Computed properties of Fe3GeO4 (I-42m)

Fe3GeO4 was modelled from Cu3GeO4 (I-42m; itself a constructed crystal) by replacing Cu by Fe.

The geometry is from r2SCAN (our DFT code, 500 eV cutoff) under symmetry constraints. Single-point runs followed with the hybrid HSE06 (our DFT code). Values from PBEsol (our DFT code) and the machine-learned potential SevenNet-0 follow a separate relaxation.

Computing times, on virtual CPUs of a shared AMD EPYC server
Method | k-points | One run
r2SCAN (our DFT code) | 11×11×11 | 3.7 min on 1 CPU
r2SCAN (VASP) | 11×11×11 | not given
PBEsol (our DFT code) | 11×11×11 | 2.1 min on 1 CPU
TM (VASP) | 11×11×11 | not given
r2SCAN+rVV10 (our DFT code) | 11×11×11 | 82 s on 2 CPUs
HSE06 (our DFT code) | 9×9×9 | 81 s on 16 CPUs
HSEsol (our DFT code) | 6×6×6 | 54 s on 6 CPUs
SevenNet-0 | n/a | under 1 s on 1 CPU
PBEsol+DMFT (w2dynamics) | 10×10×10 | not given
One run is the wall time to compute the 8-atom cell from scratch, at fixed geometry with those k-points, plus any analysis of its bands, orbitals and charges, which differs between methods. DMFT's k-points and times are for primitive cells, which can have fewer atoms, and one run covers its bands and all the iterations of its loop.

A machine-learned potential finds that this structure, once disturbed, distorts and gains at least 103 meV per atom. HSE06 tends to make a metal's bands too wide and its moments too large, so a GGA is often nearer to measurement. The density of states is a broadened average over interpolated bands, and can be 20% or more from the value at the Fermi level itself. Bulk Fe3GeO4 was computed with parallel spins. At its relaxed geometry under PBEsol, the lower of two antiparallel starts ends about 25 meV per magnetic atom lower, so the moment, gap and stability given are not the ground state's.

Property | r2SCAN | HSE06 | PBEsol | SevenNet-0
Formation energy (eV/atom) | −1.012 | n/a | −0.798 | n/a
Spin moment per atom (μB) | 1.50 | 1.50 | 1.50 | n/a
Volume per atom (Å³) | 12.78 | n/a | 12.51 | 13.28
Density of states at E_F (states/eV per atom) | 0.36 | 0.14 | 0.70 | n/a

It has no band gap in r2SCAN, and the states at the Fermi level are mainly Fe d. It has none in HSE06 either. Dynamical mean-field theory (PBEsol+DMFT in w2dynamics; U = 7.2 eV and J = 0.82 eV on Fe d; a static U of 8 eV on O p) describes the paramagnet at 600 K. Such results depend on U and J, and a gap is typically 0.6 eV off. The paramagnet is an insulator, whose states are 88% Fe d just below the gap and 27% just above. It has a gap of about 1.6 eV and unscreened d moments of up to 3.8 μB.

At 0 K, SevenNet-0 finds it unstable against strain.

The crystal is tetragonal (I-42m). Its primitive cell in fractional coordinates:
a, b, c = 5.798, 5.798, 5.798 Å; α, β, γ = 133.05°, 133.05°, 68.58°
O 0.0816 0.6384 0
O 0.3616 0.3616 0.4432
O 0.6384 0.0816 0
O 0.9184 0.9184 0.5568
Fe 0 0 0
Fe 0.25 0.75 0.5
Fe 0.75 0.25 0.5
Ge 0.5 0.5 0